Relaxed point defects in GaP (P63mc)

Each is one defect in a periodic cell, named by the atoms that it adds and removes. Nearby atoms may have rearranged, and its site needn't be the most stable one. Unless it was free, the lattice is the bulk crystal's, which may come from another functional.

One P vacancy (Ga24P23, charge +3), relaxed in r2SCAN+rVV10:
47
Lattice="7.6644 0 -6.3182 -3.8322 6.6376 -6.3182 3.8322 6.6376 6.3182" pbc="T T T"
Ga 3.849 4.412 -9.436
Ga 1.54 7.524 -9.341
P 3.803 4.417 -7.102
P 1.873 7.718 -7.084
P 5.745 7.737 -7.09
Ga 3.805 8.841 -6.371
Ga 1.886 5.49 -6.3
Ga 5.701 5.509 -6.326
Ga 7.67 8.844 -6.3
Ga 5.755 12.14 -6.323
P 3.833 2.26 -3.986
P -1.918 5.503 -3.974
P 1.932 5.539 -3.95
P 5.715 5.556 -3.978
P 0.045 8.908 -3.97
P 3.841 8.864 -4.008
P 7.667 8.858 -3.95
P 5.786 12.14 -3.979
Ga 0.039 4.43 -3.166
Ga 1.962 7.747 -3.161
Ga 5.746 7.785 -3.159
Ga 3.836 11.049 -3.155
Ga 3.833 4.445 -3.12
Ga 0.04 11.091 -3.111
Ga 7.677 4.901 -3.019
Ga -1.501 7.533 -3.017
P 1.945 1.071 -0.784
P 3.821 4.429 -0.786
P 7.64 4.44 -0.775
P -0.017 4.461 -0.782
P 1.902 7.744 -0.806
P 5.715 7.737 -0.805
P 9.508 7.707 -0.799
P -0.011 11.046 -0.78
P 3.82 11.042 -0.802
Ga -0.028 2.193 -0.51
Ga 3.811 2.241 0.004
Ga 1.921 5.541 -0.024
Ga 5.708 5.545 0.018
Ga 3.809 8.836 -0.006
Ga 7.611 8.848 -0.025
Ga 1.908 12.126 -0.016
P 1.978 5.539 2.333
P 5.767 5.535 2.365
P 3.851 8.859 2.362
Ga 1.923 7.767 3.135
Ga 5.761 7.737 3.151

One P vacancy (Ga24P23, charge -3), relaxed in r2SCAN+rVV10:
47
Lattice="7.6644 0 -6.3182 -3.8322 6.6376 -6.3182 3.8322 6.6376 6.3182" pbc="T T T"
Ga 5.552 7.677 -9.415
P 1.888 7.75 -7.247
P 3.779 4.412 -7.119
P 5.69 7.7 -7.046
Ga 7.507 2.086 -6.306
Ga 5.704 5.485 -6.276
Ga 1.898 5.62 -6.313
Ga 0.016 8.761 -6.295
Ga 3.714 8.795 -6.268
Ga 7.598 8.823 -6.297
Ga 3.79 2.212 -6.247
Ga 5.698 12.148 -6.214
P -1.901 5.476 -3.959
Ga 7.307 1.988 -3.909
P 4.067 2.152 -3.926
P 1.906 5.538 -3.929
P 5.693 5.569 -3.91
P -0.117 8.807 -3.909
P 3.793 8.937 -3.896
P 7.638 8.865 -3.946
P 5.827 12.45 -3.897
Ga 2.061 1.146 -3.186
Ga 3.811 4.347 -3.182
Ga -0.008 4.381 -3.169
Ga 9.537 7.659 -3.223
Ga -0.036 11.039 -3.156
Ga 7.602 11.109 -3.191
Ga 3.949 11.194 -3.179
Ga 7.499 4.267 -3.095
Ga 1.855 7.769 -3.131
Ga 5.699 7.773 -3.149
P 9.457 7.667 -0.898
P 1.867 1.108 -0.814
P -0.075 4.338 -0.804
P 3.789 4.368 -0.783
P 1.859 7.695 -0.753
P 5.709 7.729 -0.781
P -0.055 11.046 -0.789
P 3.825 11.073 -0.793
P 7.63 4.4 -0.727
Ga 1.845 5.435 0.009
Ga 5.703 5.497 0.023
Ga 3.795 8.841 0.007
Ga 1.883 12.165 -0.013
P 1.811 5.423 2.372
P 5.744 5.539 2.388
P 3.863 8.786 2.369

One P vacancy (Ga24P23, charge +1), loosely relaxed in r2SCAN+rVV10:
47
Lattice="7.6644 0 -6.3182 -3.8322 6.6376 -6.3182 3.8322 6.6376 6.3182" pbc="T T T"
Ga 5.71 7.756 -9.5
P 1.937 7.749 -7.157
P 3.802 4.4 -7.123
P 5.708 7.761 -7.138
Ga 5.707 5.525 -6.365
Ga 1.902 5.528 -6.34
Ga 3.812 8.844 -6.279
Ga 7.647 8.843 -6.338
Ga 5.75 12.137 -6.34
Ga 7.633 2.181 -6.247
P 5.74 5.54 -4.004
P 1.908 5.552 -3.969
P 7.668 8.832 -3.969
P -0.026 8.875 -3.991
P 5.779 12.188 -3.983
P 3.883 2.223 -3.944
P -1.931 5.529 -3.941
P 3.823 8.88 -3.939
Ga 5.867 1.148 -3.228
Ga 3.828 4.449 -3.181
Ga 7.67 4.505 -3.15
Ga 7.658 11.037 -3.165
Ga 0.043 11.059 -3.154
Ga 1.928 1.106 -3.132
Ga 0.021 4.415 -3.134
Ga 1.889 7.751 -3.149
Ga 5.756 7.756 -3.148
Ga 3.844 11.095 -3.142
P 3.815 4.433 -0.822
P 7.648 4.404 -0.803
P 1.894 7.738 -0.796
P 5.731 7.735 -0.796
P 9.555 7.731 -0.76
P 0.006 11.053 -0.802
P 3.822 11.056 -0.792
P 1.907 1.098 -0.749
P -0.011 4.401 -0.741
Ga 3.841 2.223 -0.041
Ga 1.911 5.53 -0.008
Ga 5.718 5.525 -0.017
Ga 3.816 8.837 -0.007
Ga 7.63 8.835 0.017
Ga 1.914 12.146 0.015
P 5.765 5.539 2.349
P 1.963 5.512 2.353
P 3.856 8.843 2.357
Ga 1.929 7.743 3.172

One P vacancy (Ga24P23, charge -1), relaxed in r2SCAN+rVV10:
47
Lattice="7.6644 0 -6.3182 -3.8322 6.6376 -6.3182 3.8322 6.6376 6.3182" pbc="T T T"
P 5.681 7.761 -7.318
P 3.814 4.405 -7.139
P 1.974 7.762 -7.12
Ga 5.731 5.544 -6.39
Ga 7.603 8.816 -6.384
Ga 3.876 2.202 -6.31
Ga 1.912 5.531 -6.332
Ga 3.862 8.843 -6.259
Ga 5.735 12.184 -6.279
P 3.864 2.283 -3.957
P -1.902 5.502 -3.966
P 1.85 5.565 -3.952
P 5.71 5.587 -4.006
P -0.026 8.88 -4.003
P 7.653 8.85 -3.979
P 3.841 8.923 -3.913
P 5.819 12.429 -3.92
Ga -2.161 7.844 -3.587
Ga 1.97 1.105 -3.185
Ga 6.031 1.622 -3.153
Ga 3.788 4.509 -3.202
Ga 1.881 7.781 -3.151
Ga 7.633 11.095 -3.201
Ga 3.898 11.175 -3.171
Ga 7.368 4.074 -3.123
Ga -0.009 4.358 -3.084
Ga 9.566 7.666 -3.128
Ga 5.751 7.761 -3.141
P 2.011 1.032 -0.842
P 3.812 4.442 -0.819
P 7.651 4.417 -0.755
P 1.896 7.712 -0.785
P 5.781 7.721 -0.784
P 3.86 11.023 -0.813
P -0.019 11.055 -0.792
P -0.007 4.282 -0.68
P 9.681 7.765 -0.718
Ga 3.883 2.214 -0.047
Ga 1.871 5.49 0.043
Ga 5.732 5.504 0.012
Ga 3.843 8.81 -0.013
Ga 1.947 12.093 -0.013
Ga 0.221 2.007 0.356
P 1.761 5.387 2.417
P 5.735 5.532 2.369
P 3.847 8.795 2.355
Ga 3.783 4.435 3.157

One P vacancy (Ga24P23, charge +2, atomic moments summing to 0.4 μB), relaxed in r2SCAN+rVV10:
47
Lattice="7.6644 0 -6.3182 -3.8322 6.6376 -6.3182 3.8322 6.6376 6.3182" pbc="T T T"
Ga 3.842 4.41 -9.461
Ga 1.782 7.661 -9.423
P 3.804 4.411 -7.114
P 1.904 7.729 -7.104
P 5.729 7.748 -7.103
Ga 1.894 5.504 -6.315
Ga 5.702 5.518 -6.339
Ga 3.809 8.839 -6.317
Ga 7.659 8.841 -6.312
Ga 5.755 12.137 -6.324
P 3.848 2.249 -3.968
P -1.92 5.513 -3.963
P 5.725 5.55 -3.984
P 1.919 5.551 -3.958
P 7.667 8.848 -3.955
P 0.015 8.889 -3.979
P 3.83 8.873 -3.969
P 5.779 12.16 -3.974
Ga 1.934 1.101 -3.159
Ga 0.033 4.422 -3.162
Ga 5.749 7.774 -3.151
Ga 3.826 4.451 -3.148
Ga 7.668 4.697 -3.072
Ga -1.721 7.643 -3.087
Ga 1.926 7.752 -3.147
Ga 0.042 11.073 -3.136
Ga 3.839 11.071 -3.144
P 1.938 1.079 -0.779
P -0.014 4.448 -0.777
P 3.819 4.43 -0.803
P 7.646 4.42 -0.779
P 1.897 7.74 -0.795
P 5.725 7.738 -0.799
P 9.523 7.714 -0.789
P -0.005 11.045 -0.793
P 3.819 11.051 -0.795
Ga -0.026 2.194 -0.313
Ga 3.828 2.234 -0.014
Ga 1.919 5.535 -0.011
Ga 5.716 5.537 0
Ga 3.813 8.837 -0.007
Ga 7.621 8.847 -0.006
Ga 1.906 12.134 -0.002
P 1.964 5.521 2.345
P 5.767 5.535 2.356
P 3.854 8.845 2.357
Ga 1.923 7.75 3.146

One P vacancy (Ga24P23, charge -2, atomic moments summing to 0.6 μB), loosely relaxed in r2SCAN+rVV10:
47
Lattice="7.6644 0 -6.3182 -3.8322 6.6376 -6.3182 3.8322 6.6376 6.3182" pbc="T T T"
Ga 5.467 7.749 -9.583
P 1.973 7.781 -7.254
P 3.814 4.408 -7.132
P 5.703 7.74 -7.143
Ga 1.922 5.584 -6.357
Ga 0.035 8.813 -6.361
Ga 5.727 5.525 -6.325
Ga 7.618 8.831 -6.334
Ga 5.728 12.168 -6.27
Ga 3.798 8.836 -6.247
Ga 7.595 2.046 -6.059
P 4.041 2.214 -3.95
P -1.891 5.487 -3.958
P 1.887 5.549 -3.961
P 5.72 5.594 -3.956
P -0.104 8.828 -3.973
P 7.649 8.856 -3.968
P 3.805 8.933 -3.896
P 5.848 12.426 -3.929
Ga 6.564 1.742 -3.489
Ga 2.036 1.126 -3.16
Ga 3.823 4.439 -3.209
Ga 9.551 7.647 -3.198
Ga 7.641 11.091 -3.197
Ga 3.924 11.192 -3.181
Ga 7.435 4.159 -3.098
Ga -0.005 4.363 -3.125
Ga 1.848 7.768 -3.138
Ga 5.725 7.775 -3.145
P 1.899 1.092 -0.786
P 3.805 4.418 -0.812
P 1.88 7.702 -0.769
P 5.736 7.729 -0.782
P 9.545 7.708 -0.85
P -0.022 11.053 -0.799
P 3.846 11.057 -0.809
P -0.047 4.311 -0.735
P 7.648 4.419 -0.728
Ga 1.856 5.457 0.023
Ga 5.722 5.507 0.019
Ga 3.819 8.832 -0.005
Ga 7.661 8.838 0.018
Ga 1.923 12.139 -0.01
P 1.779 5.383 2.389
P 5.738 5.54 2.382
P 3.874 8.785 2.358
Ga 3.791 4.408 3.149

One P vacancy (Ga24P23, charge -4, atomic moments summing to 0.5 μB), loosely relaxed in r2SCAN+rVV10:
47
Lattice="7.6644 0 -6.3182 -3.8322 6.6376 -6.3182 3.8322 6.6376 6.3182" pbc="T T T"
Ga 3.786 4.486 -9.508
Ga 5.469 7.789 -9.496
P 1.887 7.741 -7.228
P 3.786 4.419 -7.114
P 5.696 7.711 -7.079
Ga 3.812 2.206 -6.269
Ga 5.719 5.506 -6.287
Ga 1.891 5.604 -6.298
Ga 0.009 8.764 -6.282
Ga 3.736 8.794 -6.269
Ga 7.596 8.824 -6.305
Ga 7.545 2.117 -6.172
Ga 5.699 12.164 -6.237
P -1.905 5.523 -3.956
P 7.645 8.877 -3.95
P 4.068 2.148 -3.929
P 1.917 5.532 -3.919
P 5.743 5.547 -3.92
P -0.093 8.812 -3.904
P 3.812 8.881 -3.899
P 5.811 12.445 -3.895
Ga 6.99 1.822 -3.783
Ga 2.041 1.156 -3.19
Ga 7.559 4.153 -3.155
Ga -0.024 4.402 -3.167
Ga 3.844 4.359 -3.188
Ga 5.725 7.746 -3.154
Ga 3.942 11.153 -3.195
Ga 1.88 7.762 -3.134
P 9.502 7.695 -0.891
P 1.863 1.113 -0.811
P -0.066 4.347 -0.804
P 3.793 4.377 -0.787
P 1.867 7.704 -0.762
P 5.714 7.724 -0.78
P -0.047 11.046 -0.793
P 3.816 11.066 -0.799
P 7.638 4.398 -0.743
Ga 1.849 5.448 0.008
Ga 5.714 5.49 0.022
Ga 3.795 8.842 0.002
Ga 1.883 12.169 -0.007
P 1.821 5.451 2.367
P 5.743 5.535 2.389
P 3.844 8.82 2.358
Ga 3.796 4.413 3.148
Ga 1.887 7.691 3.105

One Ga vacancy (Ga23P24, charge -3), relaxed in r2SCAN+rVV10:
47
Lattice="7.6644 0 -6.3182 -3.8322 6.6376 -6.3182 3.8322 6.6376 6.3182" pbc="T T T"
Ga 3.86 4.458 -9.487
Ga 5.667 7.802 -9.471
P 3.842 4.404 -7.112
P 1.895 7.73 -7.105
P 5.734 7.729 -7.095
Ga 5.835 5.477 -6.363
Ga -1.924 5.631 -6.368
Ga 1.918 5.51 -6.329
Ga 3.812 8.831 -6.318
Ga 7.642 8.862 -6.327
P 7.691 2.223 -4.125
P 3.867 2.207 -3.977
P 1.929 5.534 -3.958
P 5.796 5.516 -3.966
P -1.895 5.571 -3.98
P -0.015 8.849 -3.96
P 7.691 8.867 -3.957
P 5.769 12.212 -3.968
P 3.851 8.86 -3.945
Ga 5.863 1.182 -3.168
Ga 7.699 4.318 -3.154
Ga 3.866 4.42 -3.169
Ga 5.781 7.729 -3.161
Ga 1.913 7.758 -3.159
Ga 3.864 11.094 -3.164
Ga 1.963 1.133 -3.067
Ga -0.006 4.46 -3.076
Ga 9.591 7.725 -3.074
P -0.016 4.236 -0.761
P 3.794 4.402 -0.794
P 7.645 4.413 -0.777
P 1.898 7.738 -0.792
P 5.724 7.732 -0.794
P 9.708 7.816 -0.757
P -0.023 11.084 -0.794
P 3.815 11.051 -0.796
P 1.74 1.196 -0.749
Ga 7.728 8.771 -0.051
Ga 3.732 2.133 -0.041
Ga 1.799 5.476 -0.044
Ga 5.714 5.505 -0.005
Ga 9.539 5.624 -0.046
Ga 3.812 8.839 0.03
P 1.908 5.533 2.344
P 5.759 5.558 2.365
P 3.845 8.863 2.38
Ga 3.835 4.435 3.151

One Ga vacancy (Ga23P24, charge -2, atomic moments summing to 0.6 μB), relaxed in r2SCAN+rVV10:
47
Lattice="7.6644 0 -6.3182 -3.8322 6.6376 -6.3182 3.8322 6.6376 6.3182" pbc="T T T"
Ga 3.864 4.453 -9.486
Ga 2.02 7.812 -9.461
Ga 5.657 7.794 -9.475
P 3.84 4.44 -7.113
P 5.728 7.743 -7.098
P 1.867 7.759 -7.089
Ga 5.828 5.502 -6.357
Ga -1.914 5.61 -6.361
Ga 3.897 2.212 -6.321
Ga 1.911 5.53 -6.32
Ga 3.815 8.858 -6.305
P 7.667 2.214 -4.134
P 3.864 2.209 -3.95
P 1.923 5.533 -3.955
P 5.786 5.52 -3.964
P -1.896 5.567 -3.978
P -0.026 8.843 -3.961
P 7.693 8.863 -3.953
P 5.772 12.208 -3.95
P 3.849 8.86 -3.939
Ga 7.68 4.32 -3.163
Ga 3.858 4.429 -3.164
Ga 5.781 7.729 -3.164
Ga 1.908 7.752 -3.164
Ga 3.858 11.088 -3.161
Ga 1.948 1.111 -3.084
Ga -0.008 4.465 -3.075
P 1.698 1.166 -0.768
P -0.044 4.223 -0.76
P 3.796 4.408 -0.794
P 7.661 4.443 -0.785
P 1.915 7.714 -0.798
P 5.77 7.732 -0.799
P 9.671 7.782 -0.804
P 0.005 11.056 -0.798
P 3.822 11.057 -0.8
Ga 3.697 2.159 -0.025
Ga 1.805 5.46 -0.036
Ga 5.728 5.512 0.003
Ga 9.604 5.576 -0.007
Ga -0.003 8.84 -0.008
Ga 3.839 8.838 0.007
P 1.904 5.522 2.351
P 5.755 5.544 2.363
P 3.869 8.88 2.354
Ga 3.834 4.421 3.147
Ga 1.965 7.741 3.167

One interstitial P atom (Ga24P25, charge +1), relaxed in r2SCAN+rVV10:
49
Lattice="7.6644 0 -6.3182 -3.8322 6.6376 -6.3182 3.8322 6.6376 6.3182" pbc="T T T"
Ga 3.849 4.513 -9.477
P 4.546 7.474 -8.839
P 3.799 4.438 -7.125
P 1.866 7.755 -7.136
P 5.609 7.832 -6.959
Ga 1.886 5.547 -6.331
Ga 5.693 5.533 -6.313
Ga 7.649 8.899 -6.328
Ga 7.635 2.194 -6.243
Ga 3.686 8.919 -6.192
P -1.751 5.063 -4.176
P 0.171 8.918 -4.051
P 3.683 2.262 -3.963
P 1.921 5.553 -3.964
P 5.727 5.564 -3.955
P 7.637 8.891 -3.96
P 5.756 12.244 -3.966
P 3.847 8.87 -3.886
P 7.466 2.359 -3.828
Ga -1.301 7.246 -3.773
Ga 5.545 1.179 -3.174
Ga 3.825 4.465 -3.155
Ga 5.762 7.764 -3.16
Ga 3.88 11.076 -3.173
Ga 0.164 4.248 -3.125
Ga 7.628 4.552 -3.069
Ga 1.979 7.746 -3.12
Ga 9.547 7.785 -3.144
P -0.041 4.409 -0.773
P 3.78 4.467 -0.798
P 1.866 7.748 -0.783
P 5.716 7.744 -0.805
P 9.538 7.775 -0.77
P 3.861 11.029 -0.841
P -0.079 11.078 -0.828
P 1.883 1.087 -0.737
P 7.605 4.466 -0.735
Ga 1.915 12.071 -0.159
Ga 3.826 2.247 -0.078
Ga 1.85 5.537 0.021
Ga 5.686 5.56 0.035
Ga 9.531 5.568 0.012
Ga 3.807 8.829 0.004
Ga 7.602 8.867 -0.004
P 5.746 5.489 2.391
P 1.875 5.564 2.379
P 3.855 8.732 2.365
Ga 3.771 4.452 3.163
Ga 5.716 7.67 3.203

One interstitial P atom (Ga24P25, charge +3), loosely relaxed in r2SCAN+rVV10:
49
Lattice="7.6644 0 -6.3182 -3.8322 6.6376 -6.3182 3.8322 6.6376 6.3182" pbc="T T T"
P 3.804 6.606 -11.022
P 3.824 4.416 -7.078
P 1.895 7.736 -7.084
P 5.739 7.746 -7.107
Ga 1.903 5.52 -6.342
Ga 5.729 5.54 -6.334
Ga 3.82 8.827 -6.335
P 7.687 2.184 -4.005
P 3.801 2.267 -3.98
P 5.747 5.545 -3.986
P -1.94 5.571 -3.986
P 1.908 5.565 -3.991
P 3.883 8.832 -3.989
P 7.69 8.799 -3.992
P 0.091 8.902 -3.978
P 5.813 12.214 -3.969
Ga 3.829 4.462 -3.159
Ga 1.96 7.75 -3.153
Ga 1.942 1.126 -3.148
Ga 5.639 1.224 -3.072
Ga 0.121 4.365 -3.122
Ga 7.659 4.532 -3.127
Ga 5.783 7.742 -3.146
Ga -1.758 7.834 -3.1
Ga 7.699 10.908 -3.066
Ga 3.689 10.966 -3.111
P 1.921 1.113 -0.792
P 3.806 4.433 -0.813
P 7.595 4.387 -0.806
P -0.02 4.468 -0.805
P 1.918 7.735 -0.809
P 5.741 7.731 -0.805
P 9.551 7.735 -0.805
P -0.009 11.044 -0.795
P 3.857 11.014 -0.799
Ga -0.02 2.255 -0.108
Ga 9.511 5.486 -0.113
Ga 1.959 12.139 -0.094
Ga 3.816 2.241 -0.014
Ga 1.911 5.536 -0.017
Ga 5.706 5.531 -0.02
Ga 0.01 8.83 -0.023
Ga 3.828 8.804 -0.006
Ga 7.637 8.824 -0.008
P 1.934 5.505 2.343
P 5.765 5.571 2.338
P 3.846 8.842 2.351
Ga 3.86 4.455 3.163
Ga 1.936 7.723 3.15

One interstitial P atom (Ga24P25, charge -1), loosely relaxed in r2SCAN+rVV10:
49
Lattice="7.6644 0 -6.3182 -3.8322 6.6376 -6.3182 3.8322 6.6376 6.3182" pbc="T T T"
Ga 3.887 4.442 -9.441
Ga 1.743 7.638 -9.449
P 3.836 4.38 -7.073
P 1.849 7.702 -7.102
P 5.727 7.663 -7.049
Ga 7.409 2.092 -6.529
Ga 1.913 5.498 -6.3
Ga 3.793 8.781 -6.328
Ga 7.629 8.823 -6.333
Ga 5.723 12.118 -6.305
Ga 5.779 5.437 -6.236
Ga -0.086 8.808 -6.246
P 6.617 2.527 -4.426
P 8.737 2.786 -4.127
P 3.907 8.856 -3.964
P 7.639 8.902 -3.981
P 3.673 2.15 -3.924
P -1.872 5.547 -3.948
P 5.874 5.515 -3.884
P 2.034 5.551 -3.943
P 0.176 8.819 -3.904
P 5.776 12.128 -3.945
Ga 3.936 4.364 -3.15
Ga 0.082 4.514 -3.172
Ga 5.777 7.735 -3.158
Ga 0.065 11.06 -3.167
Ga -1.749 7.71 -3.054
Ga 2.061 7.74 -3.125
Ga 3.872 11.049 -3.146
Ga 7.932 4.628 -3.017
P 9.364 7.613 -0.966
P -0.008 4.379 -0.836
P 3.822 4.365 -0.778
P 1.889 7.693 -0.779
P 5.679 7.711 -0.797
P -0.025 11.033 -0.807
P 3.813 11.036 -0.778
P 1.81 1.072 -0.749
P 7.635 4.375 -0.726
Ga 1.902 5.447 0.021
Ga 5.715 5.505 0.026
Ga 3.782 8.815 0.017
Ga 7.589 8.79 0.03
Ga 1.883 12.135 0.01
P 2.101 5.723 2.333
P 5.793 5.537 2.383
P 3.829 8.947 2.367
Ga 1.91 7.874 3.053
Ga 5.633 7.726 3.212

One interstitial P atom (Ga24P25, charge -3), loosely relaxed in r2SCAN+rVV10:
49
Lattice="7.6644 0 -6.3182 -3.8322 6.6376 -6.3182 3.8322 6.6376 6.3182" pbc="T T T"
P 3.784 6.606 -10.887
Ga 3.784 4.601 -9.621
Ga 2.067 7.641 -9.612
Ga 5.618 7.653 -9.625
P 3.836 4.438 -7.214
P 1.929 7.704 -7.211
P 5.71 7.73 -7.208
Ga 1.895 5.479 -6.413
Ga 5.78 5.522 -6.412
Ga 0.024 8.818 -6.366
Ga 7.618 8.827 -6.373
Ga 3.803 8.87 -6.41
Ga 7.691 2.186 -6.153
Ga -1.965 5.525 -6.139
Ga 5.762 12.204 -6.107
P 3.927 2.176 -4.001
P 2.089 5.469 -4.034
P 5.785 5.649 -4.022
P -0.055 8.821 -3.997
P 3.723 8.77 -4.024
P 7.662 8.948 -3.998
P 7.722 2.657 -3.845
P -1.52 5.345 -3.833
P 5.301 11.934 -3.806
Ga 3.986 4.402 -3.206
Ga 1.86 7.658 -3.219
Ga 5.722 7.842 -3.214
Ga 0.332 4.312 -3.129
Ga 7.708 4.77 -3.124
Ga 3.497 10.859 -3.086
P 1.928 1.077 -0.792
P 0.068 4.382 -0.79
P 3.844 4.418 -0.832
P 7.681 4.504 -0.787
P 1.895 7.724 -0.836
P 5.729 7.743 -0.829
P 9.592 7.772 -0.791
P 3.736 11.01 -0.758
P -0.044 11.054 -0.784
Ga 7.662 8.871 -0.058
Ga 1.918 5.533 0.011
Ga 5.743 5.516 0.007
Ga 3.815 8.824 0.016
P 5.607 5.486 2.364
P 1.954 5.724 2.362
P 3.956 8.808 2.372
Ga 3.72 4.406 3.173
Ga 5.849 7.677 3.167
Ga 1.956 7.908 3.178

One interstitial P atom (Ga24P25, charge +2, atomic moments summing to 0.5 μB), loosely relaxed in r2SCAN+rVV10:
49
Lattice="7.6644 0 -6.3182 -3.8322 6.6376 -6.3182 3.8322 6.6376 6.3182" pbc="T T T"
P 3.797 6.611 -10.923
P 3.82 4.412 -7.085
P 1.894 7.733 -7.088
P 5.74 7.745 -7.103
Ga 1.895 5.515 -6.34
Ga 5.734 5.533 -6.337
Ga 3.816 8.835 -6.342
P 7.693 2.226 -3.974
P 3.814 2.262 -3.983
P -1.9 5.556 -3.959
P 1.915 5.558 -3.986
P 5.752 5.56 -3.986
P 3.871 8.831 -3.99
P 7.696 8.805 -3.992
P 0.09 8.9 -3.982
P 5.769 12.184 -3.964
Ga 1.953 1.122 -3.153
Ga 3.84 4.458 -3.172
Ga 7.655 4.529 -3.152
Ga 1.96 7.749 -3.158
Ga 5.783 7.755 -3.157
Ga 5.662 1.21 -3.081
Ga 0.1 4.374 -3.14
Ga -1.767 7.832 -3.103
Ga 7.704 10.925 -3.079
Ga 3.712 10.98 -3.133
P 1.916 1.107 -0.8
P 3.808 4.429 -0.82
P 7.6 4.396 -0.821
P -0.017 4.45 -0.81
P 1.917 7.735 -0.811
P 5.737 7.734 -0.812
P 9.554 7.734 -0.815
P -0.017 11.04 -0.808
P 3.836 11.025 -0.805
Ga -0.02 2.235 -0.077
Ga 9.519 5.491 -0.094
Ga 1.928 12.143 -0.065
Ga 3.813 2.231 -0.014
Ga 1.907 5.529 -0.02
Ga 5.709 5.528 -0.024
Ga 0.005 8.831 -0.026
Ga 3.828 8.816 -0.006
Ga 7.642 8.822 -0.015
P 1.934 5.515 2.341
P 5.756 5.563 2.337
P 3.863 8.844 2.353
Ga 1.945 7.733 3.144
Ga 3.858 4.45 3.156

One interstitial P atom (Ga24P25, charge -2, atomic moments summing to 0.5 μB), loosely relaxed in r2SCAN+rVV10:
49
Lattice="7.6644 0 -6.3182 -3.8322 6.6376 -6.3182 3.8322 6.6376 6.3182" pbc="T T T"
P 3.856 6.678 -10.851
Ga 3.815 4.576 -9.57
Ga 2.046 7.669 -9.57
P 3.835 4.44 -7.187
P 1.93 7.716 -7.188
P 5.719 7.739 -7.194
Ga 1.89 5.488 -6.405
Ga 5.768 5.532 -6.396
Ga 0.024 8.833 -6.359
Ga 7.628 8.837 -6.359
Ga 3.812 8.861 -6.386
Ga 7.696 2.221 -6.227
Ga -1.937 5.531 -6.199
Ga 5.777 12.216 -6.151
P 3.915 2.195 -3.994
P 2.009 5.462 -4.024
P 5.751 5.655 -4.016
P -0.023 8.835 -3.992
P 3.741 8.762 -4.012
P 7.675 8.929 -3.986
P 7.718 2.598 -3.899
P -1.577 5.367 -3.869
P 5.379 11.972 -3.833
Ga -1.985 7.688 -3.273
Ga 2.02 1.045 -3.153
Ga 3.931 4.42 -3.206
Ga 1.869 7.654 -3.198
Ga 5.734 7.842 -3.197
Ga 0.25 4.257 -3.146
Ga 7.633 4.715 -3.106
Ga 3.552 10.877 -3.119
P 1.936 1.092 -0.798
P 0.043 4.407 -0.815
P 3.835 4.423 -0.832
P 7.676 4.486 -0.777
P 1.896 7.724 -0.822
P 5.739 7.746 -0.824
P 9.594 7.771 -0.792
P 3.758 11.007 -0.781
P -0.03 11.063 -0.785
Ga 1.911 5.524 0.005
Ga 5.736 5.521 0
Ga 3.82 8.821 0.008
Ga 7.666 8.868 -0.047
P 5.631 5.497 2.358
P 1.911 5.646 2.364
P 3.937 8.758 2.361
Ga 3.738 4.418 3.173
Ga 1.941 7.837 3.173

One interstitial Ga atom (Ga25P24, charge +3), loosely relaxed in r2SCAN+rVV10:
49
Lattice="7.6644 0 -6.3182 -3.8322 6.6376 -6.3182 3.8322 6.6376 6.3182" pbc="T T T"
Ga 3.893 6.692 -11.16
P 3.823 4.398 -7.045
P 1.88 7.726 -7.044
P 5.734 7.736 -7.04
Ga 1.926 5.523 -6.28
Ga 5.713 5.524 -6.278
Ga -0.03 8.846 -6.275
Ga 3.805 8.817 -6.295
Ga 7.668 8.824 -6.276
P 5.836 12.215 -3.951
P 3.807 2.239 -3.924
P 7.658 2.243 -3.899
P -1.908 5.529 -3.914
P 5.748 5.537 -3.934
P 1.962 5.566 -3.938
P 7.678 8.818 -3.932
P 0.043 8.869 -3.931
P 3.869 8.853 -3.949
Ga 1.914 1.119 -3.142
Ga 0.145 4.395 -3.132
Ga 3.853 4.433 -3.112
Ga 7.702 4.571 -3.13
Ga 5.767 7.744 -3.123
Ga 1.945 7.763 -3.119
Ga 3.75 11.015 -3.135
Ga 0.031 11.068 -3.148
Ga 5.667 1.187 -3.039
Ga -1.81 7.808 -3.029
Ga 7.698 10.951 -3.044
P 1.892 1.095 -0.768
P 3.805 4.403 -0.769
P 7.605 4.376 -0.791
P -0.017 4.485 -0.787
P 1.906 7.739 -0.776
P 5.734 7.717 -0.777
P 9.538 7.731 -0.781
P -0.014 11.026 -0.789
P 3.884 11.027 -0.797
Ga -0.051 2.285 -0.088
Ga 9.509 5.473 -0.087
Ga 1.964 12.095 -0.096
Ga 1.926 5.537 0.018
Ga 5.706 5.515 0.006
Ga 3.826 8.806 0.01
Ga 7.62 8.819 0.047
P 1.964 5.549 2.372
P 5.769 5.56 2.364
P 3.839 8.865 2.369
Ga 1.941 7.755 3.174

One interstitial Ga atom (Ga25P24, charge +1), relaxed in r2SCAN+rVV10:
49
Lattice="7.6644 0 -6.3182 -3.8322 6.6376 -6.3182 3.8322 6.6376 6.3182" pbc="T T T"
Ga 3.837 6.647 -11.498
Ga 3.88 4.397 -9.447
P 3.855 4.425 -7.102
P 1.911 7.73 -7.102
P 5.749 7.765 -7.113
Ga 3.828 2.212 -6.304
Ga 1.944 5.526 -6.317
Ga 5.742 5.562 -6.32
Ga 3.82 8.824 -6.314
P 3.859 2.251 -3.951
P 7.703 2.275 -3.96
P -1.843 5.539 -3.955
P 1.966 5.56 -3.964
P 5.776 5.573 -3.968
P 0.075 8.885 -3.954
P 3.87 8.854 -3.963
P 7.706 8.851 -3.951
P 5.747 12.166 -3.945
Ga 1.967 1.123 -3.155
Ga 0.093 4.435 -3.165
Ga 3.878 4.459 -3.155
Ga 7.676 4.496 -3.163
Ga 3.821 11.04 -3.153
Ga 5.745 1.152 -3.126
Ga -1.823 7.798 -3.141
Ga 1.971 7.758 -3.143
Ga 5.789 7.767 -3.147
Ga 0.03 11.084 -3.148
P 1.933 1.118 -0.787
P 3.82 4.437 -0.795
P 7.569 4.379 -0.824
P 0.01 4.53 -0.823
P 5.763 7.733 -0.788
P 1.937 7.756 -0.785
P 9.58 7.75 -0.786
P 3.913 11.004 -0.809
P -0.003 11.051 -0.787
Ga 0.008 2.359 -0.067
Ga 9.456 5.456 -0.066
Ga 2.034 12.099 -0.063
Ga 3.848 2.23 0.008
Ga 5.715 5.532 0.021
Ga 1.933 5.553 0.019
Ga 0.013 8.836 0.011
Ga 3.856 8.82 0.026
P 5.771 5.548 2.378
P 1.948 5.551 2.378
P 3.884 8.867 2.382
Ga 1.965 7.762 3.161
